Relaxed structures from a DFT study of gaseous MoCl4I; name: tetrachloroiodomolybdenum

They can include metastable forms and fragments. An ion may have rearranged or come apart. Learned potentials proposed many of the starting structures.

The cation of MoCl4I (4 Cl, 1 I and 1 Mo atoms, charge +1, singlet), relaxed in ωB97X-D3(BJ):
6
pbc="F F F"
Mo 0.004 -0.014 -0.021
Cl -1.958 0.044 -1.045
Cl -0.56 -2.056 0.623
Cl 2.099 -0.724 0.073
Cl 0.702 1.373 -1.599
I -0.288 1.379 1.968

The anion of MoCl4I (4 Cl, 1 I and 1 Mo atoms, charge -1, triplet), relaxed in ωB97X-D3(BJ):
6
pbc="F F F"
Mo -0.031 -0.05 -0.005
Cl -0.777 0.631 -2.027
Cl -1.148 0.528 1.872
Cl 1.842 -1.302 0.154
Cl -1.341 -2.023 -0.184
I 1.455 2.215 0.19
